Relaxed surfaces of Rb2Zn2HgGeTe6 (C2/c)

Miller indices refer to the conventional cell with roughly a = 12.1 Å, b = 12.1 Å, c = 23.4 Å, beta = 97.8°. A slab's termination, or an adsorbate's site, needn't be the most stable one. Unless it was free, the lattice is the bulk crystal's, which may come from another functional.

A (001) slab (4 Ge, 4 Hg, 8 Rb, 24 Te and 8 Zn atoms), relaxed in r2SCAN+rVV10:
48
Lattice="8.5933 0 0 0.0263 8.5932 0 0 0 36.3622" pbc="T T F"
Te 0.093 7.286 7.855
Te 4.696 7.277 7.882
Rb 0.264 3.384 8.769
Rb 4.505 3.393 8.814
Ge 6.702 7.398 9.474
Hg 2.384 7.438 9.551
Te 6.687 1.105 10.815
Te 2.362 1.266 10.905
Te 6.709 5.246 11.023
Te 2.369 5.135 11.114
Zn 0.287 0.998 12.448
Zn 4.469 1 12.402
Zn 0.296 5.426 12.629
Zn 4.489 5.428 12.558
Te 4.648 3.174 14.043
Te 4.836 7.56 13.98
Te 0.155 3.16 14.127
Te 8.561 7.571 14.056
Hg 2.415 7.536 15.258
Ge 2.429 3.194 15.481
Rb 6.635 5.366 16.331
Rb 6.612 1.07 16.476
Te 2.517 5.242 17.018
Te 2.605 1.19 17.083
Te 6.103 3.351 19.344
Te 6.014 7.403 19.279
Rb 2.007 7.523 19.886
Rb 1.985 3.227 20.031
Ge 6.19 5.399 20.881
Hg 6.205 1.057 21.104
Te 8.465 5.433 22.235
Te 0.058 1.022 22.306
Te 3.972 5.42 22.319
Te 3.784 1.033 22.382
Zn 8.324 3.167 23.733
Zn 4.131 3.165 23.804
Zn 8.332 7.595 23.914
Zn 4.151 7.593 23.96
Te 6.25 3.459 25.249
Te 1.91 3.347 25.34
Te 6.257 7.328 25.458
Te 1.933 7.488 25.547
Hg 6.236 1.156 26.811
Ge 1.917 1.195 26.889
Rb 4.115 5.2 27.548
Rb 8.356 5.209 27.594
Te 3.924 1.316 28.48
Te 8.526 1.307 28.508

A (20-5) slab (12 Ge, 12 Hg, 24 Rb, 72 Te and 24 Zn atoms), relaxed in r2SCAN+rVV10 with the first 78 atoms held:
144
Lattice="12.1341 0 0 -6.067 35.1163 0 0 0 30.3981" pbc="T T F"
Te 10.201 5.356 12.212
Zn -0.667 7.618 12.248
Zn 5.535 7.618 12.248
Zn -2.427 25.286 12.226
Te 10.201 9.88 12.285
Rb -0.848 19.247 12.257
Hg 3.622 21.068 12.347
Zn 3.64 25.067 12.271
Rb 9.975 1.624 12.354
Te -1.024 22.965 12.394
Ge 5.511 3.345 12.533
Te 3.908 5.454 12.578
Te 5.066 18.559 12.613
Te 5.373 23.148 12.558
Te 4.144 1.186 12.723
Te 1.923 33.931 13.741
Te 0.694 11.968 13.906
Te 1.001 16.557 13.851
Te 2.159 29.662 13.886
Ge 0.556 31.771 13.931
Te 7.091 12.151 14.07
Hg 2.445 14.048 14.117
Rb -3.908 33.493 14.11
Rb 0.848 4.011 14.224
Zn 8.494 9.83 14.238
Zn 2.427 10.05 14.193
Rb 6.915 15.869 14.207
Te -4.134 25.236 14.179
Zn 0.532 27.498 14.216
Zn 6.734 27.498 14.216
Hg 8.512 5.831 14.314
Rb 8.227 21.503 14.321
Te -4.134 29.76 14.252
Te 1.024 7.729 14.361
Te 6.761 7.911 14.525
Ge 0.556 23.225 14.5
Te 2.159 25.334 14.545
Te 7.068 3.322 14.58
Te 1.923 21.065 14.69
Te -1.923 18.694 15.708
Te 11.133 1.321 15.818
Te -2.159 14.426 15.853
Ge -0.556 16.535 15.898
Te 5.373 31.848 15.873
Te -1.024 32.031 16.037
Te 4.134 9.999 16.146
Rb 3.908 18.256 16.077
Hg 3.622 33.928 16.084
Rb 5.219 0.633 16.174
Zn -0.532 12.261 16.183
Zn 5.4 12.261 16.183
Te 4.134 14.523 16.219
Rb 5.219 23.89 16.191
Zn -2.427 29.71 16.205
Zn 3.64 29.929 16.16
Rb 3.908 6.267 16.288
Hg -2.445 25.711 16.281
Te 5.043 27.608 16.328
Ge -0.556 7.988 16.467
Te 9.975 10.097 16.512
Te -1.001 23.202 16.547
Te -0.694 27.791 16.492
Te 10.211 5.829 16.657
Te 1.923 3.457 17.675
Te 6.761 16.612 17.84
Te 7.068 21.2 17.785
Te -3.908 34.305 17.82
Ge 0.556 1.298 17.865
Rb 8.227 3.02 18.044
Te 1.024 16.794 18.004
Zn 8.494 14.693 18.127
Hg 8.512 18.691 18.051
Rb 0.848 20.512 18.141
Te 1.933 29.879 18.113
Zn -5.535 32.141 18.15
Zn 0.667 32.141 18.15
Zn 2.427 14.473 18.172
Te 1.933 34.403 18.186
Te 5.604 22.538 7.95
Te 5.06 27.345 8.015
Te 5.462 18.44 8.546
Hg 4.213 24.747 8.578
Rb 6.442 15.085 8.898
Zn 4.19 20.683 8.931
Te 6.625 7.222 9.847
Te 7.017 11.8 9.921
Te -3.868 25.182 9.944
Te -4.29 29.506 9.862
Te 1.853 20.542 10.02
Ge 6.631 27.257 10.041
Rb 2.004 28.637 10.126
Te 2 25.078 10.197
Zn 6.779 22.958 10.311
Te 7.04 3.036 10.418
Rb 2.621 17.038 10.523
Rb 0.136 34.689 10.468
Hg 8.12 9.299 10.654
Ge 6.889 18.728 10.741
Te 8.354 20.865 10.697
Zn 8.066 5.37 10.77
Zn 1.025 22.83 10.757
Te 8.622 16.86 11.064
Te 4.262 14.107 11.814
Te 3.878 9.766 11.918
Te -0.684 27.176 11.946
Te -0.948 31.663 11.868
Ge 5.476 11.856 11.978
Rb -2.121 13.601 12.124
Hg -2.544 29.167 12.058
Te 5.011 27.381 12.156
Rb 5.252 30.929 12.304
Rb 6.882 8.831 18.095
Te 7.123 12.379 18.242
Hg 2.544 10.592 18.34
Rb 2.121 26.159 18.274
Ge 6.658 27.904 18.42
Te 0.948 8.096 18.53
Te 0.684 12.583 18.452
Te -3.878 29.994 18.48
Te -4.262 25.652 18.584
Te 3.512 22.9 19.334
Zn -1.025 16.929 19.641
Zn 4.068 34.39 19.628
Te 3.78 18.894 19.701
Ge 5.245 21.031 19.657
Hg 4.014 30.461 19.744
Rb -0.136 5.071 19.93
Rb -2.621 22.721 19.875
Te 11.161 1.607 19.98
Zn 5.355 16.801 20.087
Te -2 14.681 20.201
Rb 10.13 11.122 20.272
Ge 5.503 12.502 20.357
Te -1.853 19.217 20.378
Te 4.29 10.254 20.536
Te 3.868 14.578 20.454
Te 5.117 27.96 20.477
Te 5.509 32.537 20.551
Zn 7.944 19.076 21.467
Rb 5.692 24.674 21.5
Hg 7.921 15.013 21.82
Te 6.672 21.32 21.852
Te 7.074 12.415 22.383
Te 6.53 17.221 22.448

A (11-2) slab (8 Ge, 8 Hg, 16 Rb, 48 Te and 16 Zn atoms), relaxed in r2SCAN+rVV10 with the first 38 atoms held:
96
Lattice="8.5933 0 0 -2.5223 27.001 0 0 0 29.6402" pbc="T T F"
Te 7.455 8.838 12.027
Te 3.386 8.907 12.069
Te 5.459 12.62 12.533
Te 3.415 16.404 12.516
Te -1.097 16.495 12.453
Te 1.099 12.81 12.639
Te 1.31 20.026 12.637
Rb 0.791 23.68 13.001
Rb 5.362 19.523 13.112
Te 4.78 23.107 13.22
Te 2.583 26.94 13.407
Te -1.141 26.843 13.465
Te 3.231 3.688 13.735
Te 7.584 3.689 13.931
Rb 5.426 6.672 14.122
Rb 1.102 6.775 14.067
Hg 4.995 25.86 14.126
Zn 5.451 2.299 14.423
Zn 1.062 2.222 14.466
Zn 3.248 16.311 15.217
Zn -0.957 16.389 15.175
Rb 3.273 11.938 15.519
Hg 1.181 19.751 15.514
Rb -0.997 11.836 15.573
Te 1.115 14.922 15.709
Te 5.468 14.922 15.905
Te 3.593 18.671 16.233
Te -1.276 18.769 16.175
Te 1.396 22.505 16.42
Rb 0.814 26.089 16.528
Rb 5.385 21.932 16.639
Te 7.599 5.801 17.001
Te 4.867 25.586 17.004
Te 5.284 2.207 17.124
Te 3.239 5.991 17.107
Te 1.202 2.116 17.187
Te 5.313 9.703 17.571
Te 1.243 9.773 17.613
Te 1.081 10.183 8.227
Te 5.432 10.185 8.585
Zn 3.186 11.576 8.595
Zn -0.97 11.658 8.582
Rb 7.559 7.069 8.814
Rb 3.242 7.245 8.795
Te 7.228 14.111 8.94
Hg 1.12 15.167 8.892
Te 3.58 14.025 8.975
Te 1.29 17.909 9.196
Rb 0.53 21.547 9.232
Rb 5.251 17.513 9.369
Te 7.547 1.036 9.656
Te 5.234 21.009 9.651
Te 2.807 24.473 9.821
Te 3.229 1.318 9.866
Te -1.327 24.524 9.962
Te 1.188 5.096 10.591
Te 5.314 5.072 10.584
Ge 5.033 23.362 10.64
Zn 2.924 26.946 10.782
Zn -1.481 26.997 10.844
Ge 3.25 3.608 11.088
Hg 7.539 3.22 11.197
Hg 1.11 10.443 11.231
Ge 5.431 10.269 11.328
Zn 3.259 13.922 11.626
Zn -1.001 13.999 11.593
Ge 1.194 17.656 11.773
Ge 7.504 0.954 17.867
Zn 1.106 4.612 18.048
Zn 5.44 4.689 18.014
Ge 3.268 8.342 18.313
Hg 7.589 8.168 18.409
Hg 1.16 15.391 18.443
Ge 5.448 15.003 18.552
Zn -0.936 18.614 18.796
Zn 3.253 18.665 18.858
Te -1.083 13.515 19.049
Ge 1.143 22.249 19
Te 3.384 13.539 19.056
Te -1.09 21.088 19.678
Te 5.469 17.292 19.775
Te 3.369 21.138 19.819
Te 1.151 17.575 19.984
Te 0.942 24.603 19.989
Rb 3.447 1.098 20.271
Te 7.409 0.702 20.444
Rb 5.647 24.065 20.408
Hg 7.578 3.443 20.749
Te 1.47 4.5 20.7
Te 5.118 4.585 20.666
Rb 5.457 11.366 20.845
Rb 1.14 11.542 20.826
Zn 5.512 7.034 21.046
Zn 1.075 6.953 21.059
Te 3.267 8.425 21.056
Te 7.618 8.428 21.413
